Relaxed structures: Amm2 La4O4Se3(100) on C2/m Gd3BiO3(001)

2 cells of La4O4Se3(100) on 2 of Gd3BiO3(001), with [010] along [010]; the film is strained by +0.3% and −3.9% in the plane and +1.1% along its normal. The learned potential PET-MAD placed the film on the substrate, for up to three pairs of terminations. DFT then relaxed up to 6 Å on each side of the interface, with the rest of the substrate held and the rest of the film rigid, and the same atoms of each slab alone.

The interface (12 Bi, 36 Gd, 24 La, 60 O and 18 Se atoms), relaxed in r2SCAN+rVV10:
150
Lattice="3.9347 0 0 0 13.1956 0 0 0 71.68" pbc="T T F"
Gd 0.001 1.031 7.395
O 1.968 1.95 7.373
Gd 1.968 7.629 7.395
O 0.001 8.548 7.373
Bi 0.001 5.165 8.132
Bi 1.968 11.762 8.132
Gd 1.968 2.949 9.344
Gd 0 9.547 9.344
O 0.001 1.729 9.559
O 1.968 8.327 9.559
Gd 1.964 6.307 10.614
Gd 3.931 12.905 10.614
O 1.967 4.032 11.383
O 3.934 10.63 11.383
O 3.934 6.43 11.717
O 1.967 13.028 11.717
Gd 0 4.159 12.545
Gd 1.967 10.757 12.545
O 0 2.176 13.558
O 1.967 8.774 13.558
Gd 1.967 1.044 13.656
Gd 0 7.641 13.656
Bi 1.967 5.292 14.849
Bi 0 11.889 14.849
O 1.967 1.715 15.773
O 0 8.313 15.773
Gd 0 2.79 16.095
Gd 1.967 9.388 16.095
Gd 1.967 0.069 17.337
Gd 0 6.667 17.337
O 0 1.144 17.66
O 1.967 7.742 17.66
Bi 1.967 4.165 18.583
Bi 0 10.763 18.583
Gd 0 1.815 19.776
Gd 1.967 8.413 19.776
O 1.967 0.683 19.874
O 0 7.281 19.874
Gd 0 5.298 20.887
Gd 1.967 11.896 20.887
O 0 3.002 21.768
O 1.967 9.6 21.768
O 1.967 5.502 22.02
O 0 12.1 22.02
Gd 1.967 3.206 22.901
Gd 0 9.804 22.901
O 1.967 1.223 23.914
O 0 7.821 23.914
Gd 0 0.091 24.012
Gd 1.967 6.689 24.012
Bi 0 4.339 25.204
Bi 1.967 10.937 25.204
O 0 0.762 26.128
O 1.967 7.36 26.128
Gd 1.967 1.837 26.451
Gd 0 8.435 26.451
Gd 1.967 5.714 27.692
Gd 0 12.312 27.692
O 1.967 0.191 28.015
O 0 6.789 28.015
Bi 0 3.212 28.939
Bi 1.967 9.81 28.939
Gd 1.967 0.862 30.132
Gd 0 7.46 30.132
O 1.967 6.328 30.229
O 0 12.926 30.229
Gd 1.967 4.345 31.243
Gd 0 10.943 31.243
O 1.968 2.059 32.12
O 0 8.658 32.094
O 0 4.516 32.431
O 1.967 11.159 32.351
Gd 1.968 8.815 33.214
Gd 0 2.282 33.257
O 0.001 0.261 34.27
O 1.968 6.869 34.317
Gd 1.968 12.313 34.324
Gd 0.001 5.661 34.56
Bi 0 10.047 35.47
Bi 1.968 3.326 35.723
O 0.001 6.628 36.493
O 1.969 12.991 36.482
Gd 0.001 0.855 36.593
Gd 1.968 7.647 36.643
La 1.969 11.437 38.331
O 0.002 12.835 38.529
Se 0.002 8.875 38.834
O 1.97 12.266 40.647
La 1.97 6.953 40.725
La 0.002 0.334 40.823
O 0.003 5.826 40.817
Se 1.97 2.686 41.46
Se 0.003 9.157 41.743
La 0.003 4.712 42.86
O 1.97 6.036 42.945
La 1.97 11.192 42.943
O 0.003 12.55 42.934
Se 1.97 2.447 43.983
Se 0.003 9.168 44.255
O 0.002 5.552 45.143
O 1.969 12.15 45.143
La 0.003 0.259 45.212
La 1.971 6.857 45.212
Se 1.97 1.917 47.242
La 0.002 4.345 47.243
O 1.971 5.567 47.244
Se 0.003 8.515 47.242
La 1.97 10.943 47.243
O 0.003 12.165 47.244
La 0.002 0.261 49.279
O 0.002 5.554 49.346
La 1.97 6.859 49.279
O 1.969 12.152 49.346
Se 1.97 2.499 50.32
Se 0.003 9.097 50.32
La 0.004 4.611 51.557
O 1.973 5.942 51.558
La 1.971 11.209 51.557
O 0.006 12.54 51.558
Se 1.973 2.496 52.8
Se 0.005 9.094 52.8
La 0.003 0.259 53.842
O 0.002 5.552 53.773
La 1.971 6.857 53.842
O 1.969 12.15 53.773
Se 1.97 1.917 55.872
La 0.002 4.345 55.873
O 1.971 5.567 55.873
Se 0.003 8.515 55.872
La 1.97 10.943 55.873
O 0.003 12.165 55.873
La 0.002 0.261 57.909
La 1.97 6.859 57.909
O 0.002 5.554 57.976
O 1.969 12.152 57.976
Se 1.97 2.499 58.95
Se 0.003 9.097 58.95
La 0.003 4.534 60.083
O 1.973 5.923 60.116
La 1.971 11.312 60.245
O 0.005 12.612 60.189
Se 0.008 9.177 61.463
Se 1.971 2.528 61.58
O 0.005 5.628 62.203
La 1.974 6.862 62.263
O 1.969 12.308 62.342
La 0.001 0.252 62.537
La 0.004 4.361 64.153
O 1.974 5.58 64.237
Se 1.975 2.003 64.399

The strained slab of Amm2 La4O4Se3(100) alone (24 La, 24 O and 18 Se atoms), relaxed in r2SCAN+rVV10:
66
Lattice="3.9347 0 0 0 13.1956 0 0 0 40.32" pbc="T T F"
Se 0.006 8.618 7.28
O 0.006 12.2 7.464
La 1.974 10.977 7.555
La 1.974 6.886 9.166
La 0.007 0.281 9.443
O 0.007 5.755 9.353
O 1.974 12.262 9.496
Se 0.007 9.188 10.085
Se 1.974 2.664 10.159
La 0.007 4.773 11.458
O 1.974 6.072 11.514
La 1.974 11.183 11.627
O 0.007 12.569 11.592
Se 1.974 2.492 12.619
Se 0.007 9.128 12.708
O 0.006 5.591 13.749
O 1.973 12.189 13.749
La 0.007 0.298 13.819
La 1.975 6.896 13.819
Se 1.974 1.957 15.849
La 0.006 4.385 15.85
Se 0.007 8.555 15.849
La 1.974 10.982 15.85
O 1.975 5.607 15.85
O 0.007 12.205 15.85
La 0.006 0.3 17.886
La 1.974 6.898 17.886
O 0.006 5.594 17.953
O 1.973 12.191 17.953
Se 1.974 2.538 18.927
Se 0.007 9.136 18.927
La 0.008 4.65 20.164
O 1.977 5.982 20.165
La 1.975 11.248 20.164
O 0.01 12.579 20.165
Se 1.977 2.536 21.407
Se 0.009 9.133 21.407
La 0.007 0.298 22.449
O 0.006 5.591 22.379
La 1.975 6.896 22.449
O 1.973 12.189 22.379
Se 1.974 1.957 24.479
La 0.006 4.385 24.48
O 1.975 5.607 24.48
Se 0.007 8.555 24.479
La 1.974 10.982 24.48
O 0.007 12.205 24.48
La 0.006 0.3 26.516
La 1.974 6.898 26.516
O 0.006 5.594 26.583
O 1.973 12.191 26.583
Se 1.974 2.538 27.556
Se 0.007 9.136 27.556
La 0.007 4.573 28.69
O 1.977 5.963 28.723
O 0.009 12.652 28.796
La 1.975 11.351 28.852
Se 0.012 9.216 30.07
Se 1.975 2.568 30.187
O 0.009 5.667 30.809
La 1.978 6.901 30.869
O 1.973 12.348 30.949
La 0.005 0.292 31.144
La 0.008 4.4 32.76
O 1.978 5.619 32.844
Se 1.979 2.042 33.006
